Relaxed structures: P6/mmm HfB2(0001) on Fddd TiSi2(010)

7 cells of HfB2(0001) on 3 of TiSi2(010), with [41-50] along [30-1]; the film is strained by +2.6% and −0.2% in the plane and −0.2% along its normal. The learned potential PET-MAD placed the film on the substrate, for up to three pairs of terminations. DFT then relaxed up to 6 Å on each side of the interface, with the rest of the substrate held and the rest of the film rigid, and the same atoms of each slab alone.

The interface (56 B, 28 Hf, 36 Si and 18 Ti atoms), relaxed in r2SCAN+rVV10:
138
Lattice="7.1659 4.2541 0 -7.1659 4.2541 0 0 0 38.4" pbc="T T F"
Si -1.204 2.115 6.655
Si -3.593 6.37 6.655
Si 1.184 6.37 6.655
Ti -7.161 4.252 7.189
Ti -2.383 4.252 7.189
Ti 2.394 4.252 7.189
Si -3.583 2.13 7.931
Si 1.194 2.13 7.931
Si -1.194 6.384 7.931
Si -4.775 4.255 8.335
Si 0.002 4.255 8.335
Si 4.779 4.255 8.335
Ti -1.197 2.128 9.262
Ti 3.581 2.128 9.262
Ti 1.192 6.383 9.262
Si -0.001 0.001 9.945
Si -2.389 4.255 9.945
Si 2.388 4.255 9.945
Si 1.191 2.126 10.503
Si -1.198 6.38 10.503
Si 3.579 6.38 10.503
Ti -4.777 4.255 11.236
Ti 0 4.255 11.236
Ti 4.777 4.255 11.236
Si -1.194 2.127 11.96
Si 3.583 2.127 11.96
Si 1.194 6.381 11.96
Si 0 0 12.582
Si -2.389 4.254 12.582
Si 2.389 4.254 12.582
Ti 1.194 2.146 13.333
Ti -1.198 6.373 13.321
Ti 3.582 6.371 13.319
Si -4.785 4.231 13.936
Si 4.786 4.255 14.011
Si -0.004 4.268 14.081
Si -1.19 2.175 14.619
Si 1.181 6.348 14.645
Si -3.576 6.377 14.622
Ti -0.022 0.025 15.301
Ti 2.415 4.231 15.329
Ti -2.425 4.262 15.453
Si 3.667 6.202 16.012
Si -1.195 6.479 15.998
Si 1.089 2.213 16.071
Si -4.954 4.371 16.344
Si 4.815 4.203 16.947
Ti -1.246 2.324 17.328
Ti 1.211 6.387 17.321
Ti -3.499 6.181 17.378
Si 1.844 3.801 17.815
Si -0.967 4.986 17.768
Si 0.134 0.275 17.892
Si -3.619 3.333 17.922
Hf 3.77 5.526 19.823
Hf -1.37 7.28 19.809
Hf -5.429 3.706 19.927
Hf -0.298 1.872 19.998
Hf 2.718 2.482 20.008
Hf -2.362 4.31 19.985
Hf 0.679 4.888 19.957
B 0.004 0.028 21.606
B 1.379 1.242 21.636
B -2.043 2.462 21.614
B -3.733 3.067 21.616
B 1.039 3.095 21.649
B -0.669 3.692 21.642
B 4.116 3.699 21.594
B 2.412 4.309 21.611
B -4.076 4.897 21.636
B 5.469 4.889 21.585
B -1.013 5.528 21.625
B -2.704 6.129 21.619
B 2.07 6.125 21.598
B 0.351 6.732 21.595
Hf -0.331 1.861 23.347
Hf -5.446 3.682 23.347
Hf 3.769 5.511 23.339
Hf -1.348 7.339 23.339
Hf 2.75 2.477 23.351
Hf -2.375 4.296 23.36
Hf 0.699 4.911 23.352
B 0.013 0.047 25.07
B 1.382 1.254 25.07
B -2.034 2.478 25.07
B -3.736 3.077 25.07
B 1.037 3.086 25.07
B -0.665 3.685 25.07
B 4.108 3.693 25.07
B 2.406 4.292 25.07
B -4.082 4.909 25.07
B 5.477 4.9 25.07
B -1.011 5.516 25.07
B -2.713 6.115 25.07
B 2.06 6.124 25.07
B 0.358 6.723 25.07
Hf -0.326 1.865 26.804
Hf 2.745 2.473 26.804
Hf -5.444 3.688 26.804
Hf -2.373 4.296 26.804
Hf 0.698 4.904 26.804
Hf 3.769 5.511 26.804
Hf -1.35 7.335 26.804
B 0.013 0.044 28.516
B 1.381 1.252 28.516
B -2.034 2.475 28.516
B -3.737 3.076 28.516
B 1.037 3.083 28.516
B -0.666 3.683 28.516
B 4.108 3.691 28.516
B 2.405 4.291 28.516
B -4.081 4.906 28.516
B 5.476 4.899 28.516
B -1.01 5.514 28.516
B -2.713 6.114 28.516
B 2.061 6.122 28.516
B 0.357 6.722 28.516
Hf -0.325 1.863 30.26
Hf 2.746 2.471 30.26
Hf -5.444 3.686 30.26
Hf -2.373 4.294 30.26
Hf 0.698 4.902 30.26
Hf 3.769 5.51 30.26
Hf -1.349 7.333 30.26
B 0.01 0.048 31.843
B 1.382 1.246 31.84
B -2.038 2.479 31.843
B -3.737 3.069 31.84
B 1.033 3.087 31.843
B -0.666 3.677 31.84
B 4.104 3.694 31.843
B 2.405 4.285 31.84
B -4.085 4.91 31.843
B 5.476 4.892 31.84
B -1.014 5.517 31.843
B -2.713 6.108 31.84
B 2.057 6.125 31.843
B 0.358 6.716 31.84

The strained slab of P6/mmm HfB2(0001) alone (56 B and 28 Hf atoms), relaxed in r2SCAN+rVV10:
84
Lattice="7.1659 4.2541 0 -7.1659 4.2541 0 0 0 25.6" pbc="T T F"
Hf -0.329 1.86 6.86
Hf 2.742 2.468 6.861
Hf -5.448 3.684 6.861
Hf -2.377 4.291 6.86
Hf 0.694 4.899 6.86
Hf 3.766 5.507 6.86
Hf -1.353 7.33 6.861
B 0.014 0.04 8.523
B 1.375 1.25 8.523
B -2.033 2.471 8.523
B -3.744 3.072 8.523
B 1.038 3.079 8.523
B -0.673 3.68 8.523
B 4.109 3.687 8.523
B 2.398 4.288 8.523
B -4.081 4.902 8.523
B 5.469 4.896 8.523
B -1.01 5.51 8.523
B -2.72 6.111 8.523
B 2.061 6.118 8.523
B 0.351 6.719 8.523
Hf -0.329 1.86 10.255
Hf 2.742 2.468 10.255
Hf -5.448 3.683 10.255
Hf -2.377 4.291 10.255
Hf 0.694 4.899 10.255
Hf 3.766 5.507 10.255
Hf -1.353 7.33 10.255
B 0.01 0.042 11.978
B 1.379 1.248 11.978
B -2.038 2.473 11.978
B -3.74 3.071 11.978
B 1.033 3.08 11.978
B -0.669 3.679 11.978
B 4.105 3.688 11.978
B 2.403 4.287 11.978
B -4.085 4.903 11.978
B 5.474 4.895 11.978
B -1.014 5.511 11.978
B -2.716 6.11 11.978
B 2.057 6.119 11.978
B 0.355 6.718 11.978
Hf -0.329 1.86 13.712
Hf 2.742 2.468 13.712
Hf -5.448 3.683 13.712
Hf -2.377 4.291 13.712
Hf 0.694 4.899 13.712
Hf 3.766 5.506 13.712
Hf -1.353 7.329 13.712
B 0.01 0.039 15.424
B 1.378 1.247 15.424
B -2.037 2.47 15.424
B -3.74 3.07 15.424
B 1.034 3.078 15.424
B -0.669 3.678 15.424
B 4.105 3.686 15.424
B 2.402 4.286 15.424
B -4.085 4.901 15.424
B 5.473 4.894 15.424
B -1.014 5.509 15.424
B -2.717 6.109 15.424
B 2.058 6.116 15.424
B 0.354 6.717 15.424
Hf -0.329 1.858 17.168
Hf 2.742 2.466 17.168
Hf -5.447 3.681 17.168
Hf -2.376 4.289 17.168
Hf 0.695 4.896 17.168
Hf 3.766 5.504 17.168
Hf -1.352 7.327 17.168
B 1.378 1.241 18.748
B -3.74 3.064 18.748
B -0.669 3.672 18.748
B 2.402 4.279 18.748
B 5.473 4.887 18.748
B -2.716 6.103 18.748
B 0.355 6.71 18.748
B 0.006 0.043 18.751
B -2.041 2.473 18.751
B 1.03 3.081 18.751
B 4.101 3.689 18.751
B -4.088 4.904 18.751
B -1.017 5.512 18.751
B 2.054 6.12 18.751

The interface (56 B, 28 Hf, 36 Si and 18 Ti atoms), relaxed in r2SCAN+rVV10:
138
Lattice="7.1659 4.2541 0 -7.1659 4.2541 0 0 0 38.4" pbc="T T F"
Si -1.204 2.115 6.83
Si -3.593 6.37 6.83
Si 1.184 6.37 6.83
Ti -7.161 4.252 7.363
Ti -2.383 4.252 7.363
Ti 2.394 4.252 7.363
Si -3.583 2.13 8.105
Si 1.194 2.13 8.105
Si -1.194 6.384 8.105
Si -4.775 4.255 8.509
Si 0.002 4.255 8.509
Si 4.779 4.255 8.509
Ti -1.197 2.128 9.437
Ti 3.581 2.128 9.437
Ti 1.192 6.383 9.437
Si -0.001 0.001 10.12
Si -2.389 4.255 10.12
Si 2.388 4.255 10.12
Si 1.191 2.126 10.677
Si -1.198 6.38 10.677
Si 3.579 6.38 10.677
Ti -4.777 4.255 11.41
Ti 0 4.255 11.41
Ti 4.777 4.255 11.41
Si -1.194 2.127 12.134
Si 3.583 2.127 12.134
Si 1.194 6.381 12.134
Si 0 0 12.756
Si -2.389 4.254 12.756
Si 2.389 4.254 12.756
Ti -3.582 2.129 13.54
Ti 1.193 2.128 13.497
Ti -1.197 6.381 13.54
Si -4.797 4.259 14.208
Si 0.018 4.251 14.209
Si 4.777 4.255 14.226
Si -1.184 2.122 14.776
Si 3.57 2.134 14.775
Si 1.193 6.383 14.818
Ti -2.389 4.256 15.43
Ti -7.157 4.253 15.543
Ti 2.378 4.258 15.543
Si 1.193 2.129 16.239
Si -1.188 6.392 16.354
Si 3.575 6.373 16.352
Si -4.732 4.235 16.744
Si -0.048 4.275 16.746
Si 4.776 4.256 16.86
Ti -1.204 2.121 17.531
Ti 3.589 2.135 17.532
Si -2.395 4.253 17.866
Ti 1.192 6.382 17.88
Si 0.271 0.253 18.103
Si 2.12 4.009 18.1
B 3.888 3.92 19.49
B 5.659 4.589 19.489
B 1.873 1.518 19.575
B -4.271 2.729 19.613
B 0.507 2.736 19.576
B -2.544 3.237 19.581
B 2.548 5.231 19.65
B -2.241 5.272 19.58
B -0.514 5.78 19.611
B -0.166 7.532 19.649
B -5.6 3.923 19.659
B 0.816 4.585 19.656
B -1.154 2.119 19.752
B 3.535 2.135 19.751
Hf -0.859 3.962 21.344
Hf -3.926 4.547 21.344
Hf 4.27 5.761 21.322
Hf -1.89 7.002 21.322
Hf 0.182 0.909 21.378
Hf 2.198 3.345 21.378
Hf 1.19 6.381 21.364
B 1.878 1.519 23.061
B -1.2 2.13 23.068
B 3.581 2.125 23.068
B -4.266 2.735 23.065
B 0.502 2.736 23.061
B -2.564 3.335 23.053
B -5.635 3.944 23.07
B 3.923 3.948 23.056
B 0.849 4.565 23.07
B 5.623 4.561 23.056
B -2.221 5.174 23.053
B 2.559 5.166 23.059
B -0.52 5.774 23.065
B -0.179 7.598 23.059
Hf 0.167 0.912 24.777
Hf 2.214 3.343 24.777
Hf -0.857 3.951 24.777
Hf -3.928 4.558 24.777
Hf 4.261 5.774 24.777
Hf 1.19 6.382 24.777
Hf -1.881 6.989 24.777
B 1.875 1.525 26.511
B -1.196 2.132 26.511
B 3.577 2.124 26.511
B -4.267 2.74 26.511
B 0.506 2.731 26.511
B -2.565 3.339 26.511
B -5.636 3.947 26.511
B 3.922 3.956 26.511
B 0.851 4.563 26.511
B 5.624 4.555 26.511
B -2.22 5.171 26.511
B 2.553 5.162 26.511
B -0.518 5.77 26.511
B -0.172 7.602 26.511
Hf 0.165 0.912 28.234
Hf 2.212 3.343 28.234
Hf -0.859 3.951 28.234
Hf -3.93 4.558 28.234
Hf 4.26 5.774 28.234
Hf 1.189 6.381 28.234
Hf -1.883 6.989 28.234
B 1.872 1.522 29.937
B -1.199 2.13 29.937
B -4.271 2.738 29.937
B 0.504 2.729 29.937
B -2.567 3.337 29.937
B -5.638 3.944 29.937
B 3.919 3.953 29.937
B 0.848 4.561 29.937
B 5.623 4.552 29.937
B -2.223 5.169 29.937
B 2.551 5.16 29.937
B -0.52 5.768 29.937
B -3.591 6.375 29.937
B -0.176 7.6 29.937
Hf 0.165 0.913 31.64
Hf 2.213 3.344 31.64
Hf -0.859 3.952 31.64
Hf -3.93 4.56 31.64
Hf 4.26 5.775 31.64
Hf 1.189 6.383 31.64
Hf -1.882 6.991 31.64

The strained slab of P6/mmm HfB2(0001) alone (56 B and 28 Hf atoms), relaxed in r2SCAN+rVV10:
84
Lattice="7.1659 4.2541 0 -7.1659 4.2541 0 0 0 25.6" pbc="T T F"
B 1.883 1.538 6.791
B -1.188 2.145 6.791
B 0.497 2.723 6.791
B -4.259 2.753 6.791
B -2.574 3.33 6.791
B -5.645 3.938 6.791
B 3.93 3.968 6.791
B 5.615 4.546 6.791
B 0.859 4.576 6.791
B -2.212 5.184 6.791
B 2.545 5.154 6.791
B -0.526 5.761 6.791
B -3.597 6.369 6.791
B -0.164 7.615 6.791
Hf 0.166 0.915 8.386
Hf 2.214 3.345 8.386
Hf -0.857 3.953 8.386
Hf -3.928 4.561 8.386
Hf 4.261 5.776 8.386
Hf 1.19 6.384 8.386
Hf -1.881 6.992 8.386
B 1.872 1.524 10.159
B -1.199 2.132 10.159
B 3.579 2.128 10.159
B -4.27 2.74 10.159
B 0.508 2.736 10.159
B -2.563 3.344 10.159
B -5.634 3.952 10.159
B 3.92 3.955 10.159
B 0.848 4.563 10.159
B 5.627 4.559 10.159
B -2.223 5.17 10.159
B 2.555 5.167 10.159
B -0.516 5.775 10.159
B -0.175 7.601 10.159
Hf 0.166 0.915 11.888
Hf 2.214 3.346 11.888
Hf -0.857 3.953 11.888
Hf -3.928 4.561 11.888
Hf 4.261 5.777 11.888
Hf 1.19 6.384 11.888
Hf -1.881 6.992 11.888
B 1.875 1.527 13.622
B -1.196 2.135 13.622
B 3.577 2.126 13.622
B -4.268 2.743 13.622
B 0.506 2.734 13.622
B -2.565 3.342 13.622
B -5.636 3.95 13.622
B 3.922 3.958 13.622
B 0.851 4.566 13.622
B 5.624 4.557 13.622
B -2.22 5.174 13.622
B 2.553 5.165 13.622
B -0.518 5.773 13.622
B -0.173 7.604 13.622
Hf 0.165 0.915 15.345
Hf 2.212 3.345 15.345
Hf -0.859 3.953 15.345
Hf -3.93 4.561 15.345
Hf 4.259 5.776 15.345
Hf 1.188 6.384 15.345
Hf -1.883 6.992 15.345
B 1.871 1.525 17.048
B -1.2 2.133 17.048
B 3.575 2.124 17.048
B -4.271 2.74 17.048
B 0.504 2.732 17.048
B -2.567 3.339 17.048
B -5.638 3.947 17.048
B 3.919 3.956 17.048
B 0.848 4.564 17.048
B 5.622 4.555 17.048
B -2.223 5.171 17.048
B 2.551 5.162 17.048
B -0.52 5.77 17.048
B -0.176 7.602 17.048
Hf 0.165 0.916 18.751
Hf 2.212 3.347 18.751
Hf -0.859 3.955 18.751
Hf -3.93 4.562 18.751
Hf 4.26 5.778 18.751
Hf 1.189 6.386 18.751
Hf -1.882 6.993 18.751
